Relaxed structures from a DFT study of anatase TiO2 with 2 Gd for Ti and 1 O vacancy in 16 formula units; lowest arrangement found, stress-free

They can include metastable forms, forms that only their symmetry keeps from distorting, and reference structures, such as a clean host or a free molecule. Many lattices were held, and may come from another functional. Learned potentials proposed many of the starting structures, and made any amorphous part.

A crystal, started in the anatase structure (2 Gd, 31 O and 14 Ti atoms), loosely relaxed in PBEsol with the lattice free:
47
Lattice="7.5959 0.0002 0.1535 0.0004 7.5581 -0.0049 0.1902 -0.0063 9.7086" pbc="T T T"
Ti 3.897 3.723 0.077
O 0.07 1.875 0.348
O 0.084 5.655 0.329
O 3.929 1.877 0.412
O 3.777 5.655 0.394
O 7.505 0.011 2.048
O 3.786 0.067 1.999
O 3.802 3.686 2.003
O 7.501 3.742 2.046
Ti 7.308 5.655 2.364
Ti 3.829 1.875 2.478
Ti 7.641 1.876 2.556
Gd 3.254 5.655 2.699
O 1.919 1.883 2.895
O 5.728 1.873 2.963
O 1.083 5.655 3.342
O 5.698 5.657 3.278
O 3.826 1.875 4.491
O 7.607 1.877 4.515
Ti 1.921 1.881 4.947
Ti 5.73 1.875 4.906
O 3.56 5.656 4.889
Ti 5.251 5.654 5.09
O 5.814 3.787 5.38
O 5.82 7.521 5.378
O 1.752 0.081 5.467
O 1.747 3.678 5.468
Gd 0.758 5.662 5.571
O 5.976 1.876 6.941
O 6.205 5.654 6.868
O 2.391 1.88 6.964
O 2.175 5.655 7.205
Ti 2.302 0.037 7.362
Ti 6.009 0.031 7.403
Ti 6.012 3.725 7.401
Ti 2.304 3.756 7.363
O 0.278 3.781 7.658
O 4.139 3.85 7.745
O 4.136 7.449 7.735
O 0.279 7.526 7.651
O 2.169 0.07 9.309
O 2.169 3.672 9.31
O 5.97 3.766 9.36
O 5.969 7.528 9.356
Ti 0.28 0.017 9.631
Ti 0.279 3.716 9.63
Ti 4.086 7.468 9.778

A crystal, started in the anatase structure (2 Gd, 31 O and 14 Ti atoms), loosely relaxed in PBEsol with the lattice free:
47
Lattice="6.8279 -0.0238 0.6536 -0.0245 7.2245 0.089 0.8391 0.108 10.5359" pbc="T T T"
Ti 0.058 3.354 0.126
Ti 3.514 2.966 0.449
Ti 3.528 6.681 0.425
O 3.013 1.134 1.002
O 3.406 4.822 1.034
O 0.135 0.263 1.127
O 6.683 4.925 1.809
O 0.465 2.76 1.936
O 3.947 6.648 2.332
O 3.348 2.953 2.364
Ti 3.389 1.177 2.953
Ti 3.551 4.851 2.981
Ti 6.926 1.123 3.34
O 1.778 4.81 3.438
O 1.683 0.587 3.492
Ti 6.814 4.308 3.702
O 5.127 1.287 3.772
O 5.005 3.955 3.873
O 3.715 5.998 4.681
O 3.081 2.324 4.843
O 6.408 5.935 4.824
O 6.878 2.789 5.091
Gd 1.582 6.166 5.318
Ti 4.888 2.574 5.461
Ti 1.476 2.473 5.856
Ti 4.961 6.251 5.98
O 0.947 0.768 6.22
O 5.103 0.9 6.344
O 1.349 4.276 6.47
O 4.873 4.145 6.592
O 3.18 6.397 7.159
O 2.77 2.268 7.367
O 6.184 6.104 7.618
O 6.65 2.483 8.006
Ti 2.985 0.63 8.168
Gd 2.943 4.347 8.213
Ti 6.339 4.267 8.276
Ti 6.389 0.63 8.365
O 1.171 0.603 8.779
O 4.572 0.927 9.038
O 0.786 4.686 9.101
O 4.892 4.07 9.306
O 2.825 6.344 9.87
O 2.623 3.056 10.099
Ti 0.947 6.486 10.327
O 6.052 6.681 10.271
O 6.2 2.593 11.004

A crystal, started in the anatase structure (Gd2Ti14O31), loosely relaxed in PBEsol with the lattice free:
{"group": "Pm", "cell": {"a": 7.538, "b": 7.581, "c": 10.133, "beta": 91.35}, "sites": [["Gd", "1a", 0.2539, 0, 0.4884], ["Gd", "1b", 0.7658, 0.5, 0.4867], ["O", "1a", 0.0068, 0, 0.0281], ["O", "1a", 0.2303, 0, 0.716], ["O", "1a", 0.2559, 0, 0.2612], ["O", "1a", 0.4978, 0, 0.031], ["O", "1a", 0.5551, 0, 0.4075], ["O", "1a", 0.7142, 0, 0.707], ["O", "1a", 0.9595, 0, 0.4005], ["O", "1b", 0.0534, 0.5, 0.42], ["O", "1b", 0.2257, 0.5, 0.7106], ["O", "1b", 0.2566, 0.5, 0.2189], ["O", "1b", 0.4763, 0.5, 0.4226], ["O", "1b", 0.5143, 0.5, 0.0288], ["O", "1b", 0.731, 0.5, 0.7172], ["O", "1b", 0.7625, 0.5, 0.2673], ["O", "1b", 0.9911, 0.5, 0.0284], ["O", "2c", 0.2513, 0.2544, 0.9531], ["O", "2c", 0.2863, 0.2612, 0.5639], ["O", "2c", 0.4949, 0.2537, 0.7969], ["O", "2c", 0.524, 0.2442, 0.1897], ["O", "2c", 0.7508, 0.2393, 0.9485], ["O", "2c", 0.7951, 0.2341, 0.5635], ["O", "2c", 0.9879, 0.2441, 0.1865], ["O", "2c", 0.9955, 0.2487, 0.7962], ["Ti", "1a", 0.0209, 0, 0.2183], ["Ti", "1a", 0.4876, 0, 0.2184], ["Ti", "1a", 0.7573, 0, 0.5152], ["Ti", "1b", 0.2633, 0.5, 0.5159], ["Ti", "1b", 0.488, 0.5, 0.2287], ["Ti", "1b", 0.9968, 0.5, 0.2248], ["Ti", "2c", 0.0029, 0.2526, 0.9881], ["Ti", "2c", 0.2463, 0.2478, 0.7539], ["Ti", "2c", 0.506, 0.2549, 0.9898], ["Ti", "2c", 0.745, 0.2527, 0.7524]]}

A crystal, started in the anatase structure (2 Gd, 31 O and 14 Ti atoms), relaxed in PBEsol with the lattice free:
47
Lattice="7.6212 0.0008 -0.0068 0.0007 7.5618 0.0208 -0.0086 0.0244 10.0524" pbc="T T T"
Gd 0.018 7.499 0.138
O 3.825 1.828 0.248
O 0.023 2.157 0.942
O 0.02 5.24 0.979
O 3.83 4.002 1.833
O 3.826 7.256 1.86
Gd 3.831 1.866 2.471
O 0.019 7.506 2.451
Ti 3.83 5.614 2.68
Ti 0.02 5.739 2.84
Ti 0.021 1.715 2.919
O 1.895 5.531 3.118
O 5.765 5.533 3.114
O 1.773 2.213 3.209
O 5.892 2.218 3.2
O 3.832 5.599 4.621
O 0.02 5.567 4.742
O 0.019 1.674 4.819
O 3.833 1.775 4.794
Ti 5.718 5.628 5.15
Ti 1.983 1.866 5.171
Ti 5.707 1.873 5.167
Ti 1.955 5.626 5.153
O 1.946 7.48 5.484
O 5.699 7.483 5.48
O 1.931 3.731 5.562
O 5.733 3.733 5.558
O 1.852 1.843 7.108
O 5.797 1.844 7.104
O 1.946 5.597 7.105
O 5.698 5.6 7.102
Ti 1.811 7.491 7.519
Ti 5.651 7.497 7.514
Ti 1.927 3.709 7.559
Ti 5.707 3.71 7.558
O 3.823 7.579 7.81
O 3.823 3.665 7.903
O 0.008 7.436 7.851
O 0.012 3.736 8.012
O 1.984 7.569 9.418
O 5.653 7.577 9.424
O 1.89 3.744 9.532
O 5.756 3.742 9.529
Ti 3.819 0.064 9.829
Ti 3.822 3.928 9.904
O 3.823 5.665 9.921
Ti 0.013 3.717 9.96

A crystal, started in the anatase structure (2 Gd, 31 O and 14 Ti atoms), relaxed in r2SCAN+rVV10 with the lattice free:
47
Lattice="7.6266 0.0009 -0.0072 0.0007 7.5596 0.0245 -0.0091 0.0292 10.0636" pbc="T T T"
Gd 0.017 7.488 0.144
O 3.828 1.825 0.243
O 0.023 2.157 0.946
O 0.019 5.227 0.99
O 3.832 4.006 1.829
O 3.828 7.243 1.866
Gd 3.834 1.864 2.469
O 0.019 7.5 2.465
Ti 3.832 5.609 2.69
Ti 0.021 1.717 2.923
Ti 0.019 5.731 2.855
O 1.895 5.52 3.131
O 5.771 5.523 3.127
O 1.771 2.217 3.211
O 5.899 2.223 3.202
O 3.834 5.598 4.636
O 0.019 1.681 4.826
O 3.836 1.793 4.806
O 0.02 5.579 4.759
Ti 1.984 1.874 5.179
Ti 5.711 1.88 5.174
Ti 1.959 5.628 5.166
Ti 5.719 5.631 5.161
O 1.951 7.485 5.492
O 5.699 7.487 5.488
O 1.926 3.736 5.572
O 5.742 3.738 5.569
O 1.844 1.847 7.117
O 5.809 1.849 7.113
O 1.961 5.601 7.119
O 5.687 5.604 7.115
Ti 1.818 7.495 7.53
Ti 5.666 7.501 7.525
Ti 1.926 3.712 7.571
Ti 5.712 3.714 7.57
O 3.825 0.038 7.797
O 3.825 3.658 7.91
O 0.007 7.428 7.852
O 0.011 3.752 8.02
O 1.982 7.572 9.431
O 5.658 7.578 9.436
O 1.89 3.742 9.543
O 5.76 3.741 9.54
Ti 3.819 0.064 9.825
Ti 3.824 3.929 9.911
O 3.824 5.666 9.913
Ti 0.012 3.719 9.975

A crystal, started in the anatase structure (2 Gd, 31 O and 14 Ti atoms), relaxed in LDA with the lattice free:
47
Lattice="7.5468 -0.0006 -0.0039 -0.0007 7.4926 0.0205 -0.0047 0.0239 9.9828" pbc="T T T"
Gd 0.015 7.408 0.141
O 3.787 1.834 0.249
O 0.02 2.123 0.935
O 0.017 5.187 0.972
O 3.791 3.966 1.819
O 3.788 7.201 1.844
O 0.017 7.433 2.44
Gd 3.792 1.855 2.457
Ti 3.791 5.567 2.657
Ti 0.018 5.677 2.821
Ti 0.019 1.707 2.884
O 1.879 5.475 3.095
O 5.703 5.477 3.093
O 1.75 2.221 3.188
O 5.835 2.223 3.183
O 3.792 5.548 4.589
O 0.018 5.51 4.712
O 0.018 1.642 4.782
O 3.793 1.745 4.758
Ti 1.948 1.841 5.131
Ti 5.648 1.844 5.128
Ti 1.933 5.567 5.118
Ti 5.655 5.568 5.116
O 1.927 7.411 5.449
O 5.646 7.413 5.446
O 1.911 3.695 5.524
O 5.672 3.696 5.522
O 1.828 1.824 7.057
O 5.749 1.824 7.054
O 1.936 5.543 7.059
O 5.64 5.545 7.057
Ti 1.913 3.677 7.505
Ti 5.658 3.677 7.504
Ti 1.837 7.427 7.468
Ti 5.641 7.43 7.465
O 0.009 7.334 7.802
O 3.785 7.484 7.76
O 3.787 3.623 7.852
O 0.014 3.7 7.953
O 1.966 0.062 9.336
O 5.602 0.071 9.338
O 1.873 3.712 9.469
O 5.702 3.709 9.467
Ti 3.784 0.051 9.765
Ti 3.787 3.868 9.841
Ti 0.014 3.675 9.889
O 3.788 5.621 9.866
